Relaxed structures: P63/mmc BaAgSb(0001) on R-3 ZnPtF6(01-12)

4 cells of BaAgSb(0001) on 3 of ZnPtF6(01-12), with [2-1-10] along [2-1-10]; the film is strained by +0.8% and −3.7% in the plane and +1.5% along its normal. The learned potential PET-MAD placed the film on the substrate, for up to three pairs of terminations. DFT then relaxed up to 6 Å on each side of the interface, with the rest of the substrate held and the rest of the film rigid, and the same atoms of each slab alone.

The interface (20 Ag, 20 Ba, 90 F, 15 Pt, 20 Sb and 15 Zn atoms), relaxed in r2SCAN+rVV10:
180
Lattice="4.8846 0 0 0 16.1557 0 0 0 56" pbc="T T F"
F 3.167 4.907 6.922
F 3.167 10.292 6.922
F 3.167 15.677 6.922
F 0.874 0.302 8.094
F 1.583 2.999 8.074
F 0.874 5.687 8.094
F 1.583 8.384 8.074
F 0.874 11.072 8.094
F 1.583 13.769 8.074
Pt 2.44 4.661 8.648
Pt 2.44 10.046 8.648
Pt 2.44 15.432 8.648
Zn 0.079 1.945 8.833
Zn 0.079 7.33 8.833
Zn 0.079 12.716 8.833
F 3.281 0.951 9.202
F 4.012 3.636 9.177
F 3.281 6.336 9.202
F 4.012 9.021 9.177
F 3.281 11.722 9.202
F 4.012 14.407 9.177
F 1.676 4.379 10.469
F 1.676 9.764 10.469
F 1.676 15.149 10.469
F 0.845 1.685 10.62
F 0.845 7.071 10.62
F 0.845 12.456 10.62
F 3.326 2.418 11.744
F 3.326 7.803 11.744
F 3.326 13.188 11.744
F 4.087 5.148 11.762
F 4.087 10.534 11.762
F 4.087 15.919 11.762
Zn 2.434 4.13 12.319
Zn 2.434 9.515 12.319
Zn 2.434 14.901 12.319
Pt 0.007 1.435 12.362
Pt 0.007 6.82 12.362
Pt 0.007 12.205 12.362
F 1.589 0.464 12.937
F 0.797 3.119 12.922
F 1.589 5.849 12.937
F 0.797 8.504 12.922
F 1.589 11.234 12.937
F 0.797 13.889 12.922
F 4.093 1.187 14.114
F 4.093 6.572 14.114
F 4.093 11.957 14.114
F 3.234 3.893 14.181
F 3.234 9.278 14.181
F 3.234 14.663 14.181
F 1.645 1.961 15.373
F 0.853 4.616 15.358
F 1.645 7.346 15.373
F 0.853 10.001 15.358
F 1.645 12.731 15.373
F 0.853 15.386 15.358
Zn 0 0.955 15.949
Pt 2.442 3.647 15.949
Zn 0 6.34 15.949
Pt 2.442 9.033 15.949
Zn 0 11.725 15.949
Pt 2.442 14.418 15.949
F 4.031 2.679 16.541
F 3.24 5.334 16.526
F 4.031 8.064 16.541
F 3.24 10.719 16.526
F 4.031 13.449 16.541
F 3.24 16.104 16.526
F 1.651 3.402 17.717
F 1.651 8.787 17.717
F 1.651 14.172 17.717
F 0.791 0.723 17.785
F 0.791 6.108 17.785
F 0.791 11.493 17.785
F 3.296 1.446 18.962
F 4.087 4.176 18.977
F 3.296 6.831 18.962
F 4.087 9.561 18.977
F 3.296 12.216 18.962
F 4.087 14.947 18.977
Zn 2.49 3.075 19.549
Pt 4.88 5.849 19.525
Zn 2.433 8.549 19.509
Pt 0.017 11.252 19.549
Zn 2.484 13.973 19.484
Pt 0.17 0.394 19.607
F 1.542 4.838 20.14
F 0.809 7.525 20.109
F 1.609 10.3 20.128
F 0.825 12.912 20.118
F 0.962 2.066 20.264
F 2.125 14.784 21.149
F 4.036 5.637 21.272
F 3.215 8.216 21.309
F 4.264 11.101 21.402
F 4.503 0.006 21.465
F 3.327 3.114 21.505
F 0.908 9.013 22.497
Zn 0.944 15.263 22.542
F 2.041 0.941 22.597
F 1.599 6.251 22.646
F 1.062 3.595 22.938
Zn 4.855 5.212 22.955
F 2.061 12.125 22.964
Pt 2.427 7.975 23.064
Zn 0.411 11.047 23.112
F 4.053 14.173 23.144
Pt 2.725 2.6 23.286
F 3.296 9.635 23.509
F 4.349 1.634 23.673
F 4.013 6.971 23.734
F 3.486 4.284 23.997
Pt 3.477 12.63 24.316
F 1.326 15.321 24.394
F 0.782 10.376 24.819
F 1.739 7.773 24.89
F 2.189 2.034 25.081
Ba 3.741 15.881 25.282
F 3.064 11.25 25.627
F 4.682 13.363 25.674
Ba 4.144 8.862 25.881
Ag 1.786 1.818 28.087
Ag 4.221 5.839 28.236
Ag 4.245 13.853 28.192
Sb 4.232 3.106 28.391
Sb 1.775 7.165 28.441
Sb 1.792 15.232 28.396
Ag 1.797 9.954 28.458
Sb 4.248 11.19 28.81
Ba 4.245 0.398 30.619
Ba 1.797 4.409 30.633
Ba 4.233 8.422 30.735
Ba 1.809 12.617 30.75
Sb 1.806 1.77 33.157
Ag 4.25 3.084 33.155
Sb 4.249 5.809 33.157
Ag 1.808 7.123 33.155
Sb 1.806 9.848 33.157
Ag 4.25 11.162 33.155
Sb 4.249 13.886 33.157
Ag 1.808 15.201 33.155
Ba 4.249 0.423 35.491
Ba 1.807 4.462 35.491
Ba 4.249 8.501 35.491
Ba 1.807 12.54 35.491
Ag 1.804 1.798 37.827
Sb 4.247 3.113 37.829
Ag 4.246 5.837 37.827
Sb 1.805 7.152 37.829
Ag 1.804 9.876 37.827
Sb 4.247 11.191 37.829
Ag 4.246 13.915 37.827
Sb 1.805 15.23 37.829
Ba 4.247 0.42 40.168
Ba 1.805 4.459 40.168
Ba 4.247 8.498 40.168
Ba 1.805 12.537 40.168
Sb 1.806 1.77 42.506
Ag 4.25 3.084 42.505
Sb 4.249 5.809 42.506
Ag 1.808 7.123 42.505
Sb 1.806 9.848 42.506
Ag 4.25 11.162 42.505
Sb 4.249 13.886 42.506
Ag 1.808 15.201 42.505
Ba 1.805 4.417 44.83
Ba 1.805 12.495 44.83
Ba 4.247 0.48 44.869
Ba 4.247 8.558 44.869
Ag 4.251 5.876 47.044
Sb 1.809 7.158 46.971
Ag 4.251 13.954 47.044
Sb 1.809 15.236 46.971
Ag 1.806 1.75 47.336
Ag 1.806 9.828 47.336
Sb 4.248 3.098 47.433
Sb 4.248 11.176 47.433
Ba 1.805 4.667 49.163
Ba 1.805 12.745 49.163

The strained slab of P63/mmc BaAgSb(0001) alone (20 Ag, 20 Ba and 20 Sb atoms), relaxed in r2SCAN+rVV10:
60
Lattice="4.8846 0 0 0 16.1557 0 0 0 35.84" pbc="T T F"
Ba 4.536 0.991 6.591
Ba 4.539 9.071 6.59
Sb 2.097 7.513 8.338
Sb 2.096 15.593 8.338
Ag 4.54 6.16 8.43
Ag 4.54 14.24 8.43
Ag 2.096 2.212 8.709
Ag 2.095 10.291 8.706
Sb 4.536 3.491 8.76
Sb 4.536 11.572 8.76
Ba 4.531 0.753 10.916
Ba 2.091 4.888 10.88
Ba 4.529 8.832 10.916
Ba 2.091 12.966 10.881
Sb 2.091 2.144 13.244
Ag 4.535 3.459 13.242
Sb 4.534 6.183 13.244
Ag 2.093 7.498 13.242
Sb 2.091 10.222 13.244
Ag 4.535 11.536 13.242
Sb 4.534 14.261 13.244
Ag 2.093 15.575 13.242
Ba 4.534 0.798 15.578
Ba 2.092 4.837 15.578
Ba 4.534 8.876 15.578
Ba 2.092 12.914 15.578
Ag 2.089 2.172 17.914
Sb 4.532 3.487 17.917
Ag 4.531 6.211 17.914
Sb 2.09 7.526 17.917
Ag 2.089 10.25 17.914
Sb 4.532 11.565 17.917
Ag 4.531 14.289 17.914
Sb 2.09 15.604 17.917
Ba 4.532 0.795 20.255
Ba 2.09 4.834 20.255
Ba 4.532 8.872 20.255
Ba 2.09 12.911 20.255
Sb 2.091 2.144 22.593
Ag 4.535 3.459 22.592
Sb 4.534 6.183 22.593
Ag 2.093 7.498 22.592
Sb 2.091 10.222 22.593
Ag 4.535 11.536 22.592
Sb 4.534 14.261 22.593
Ag 2.093 15.575 22.592
Ba 2.09 4.791 24.917
Ba 2.09 12.869 24.917
Ba 4.532 0.855 24.957
Ba 4.532 8.932 24.957
Ag 4.536 6.25 27.132
Sb 2.094 7.532 27.059
Ag 4.536 14.328 27.132
Sb 2.094 15.61 27.059
Ag 2.091 2.124 27.423
Ag 2.091 10.202 27.423
Sb 4.534 3.473 27.521
Sb 4.534 11.55 27.521
Ba 2.09 5.042 29.25
Ba 2.09 13.119 29.25
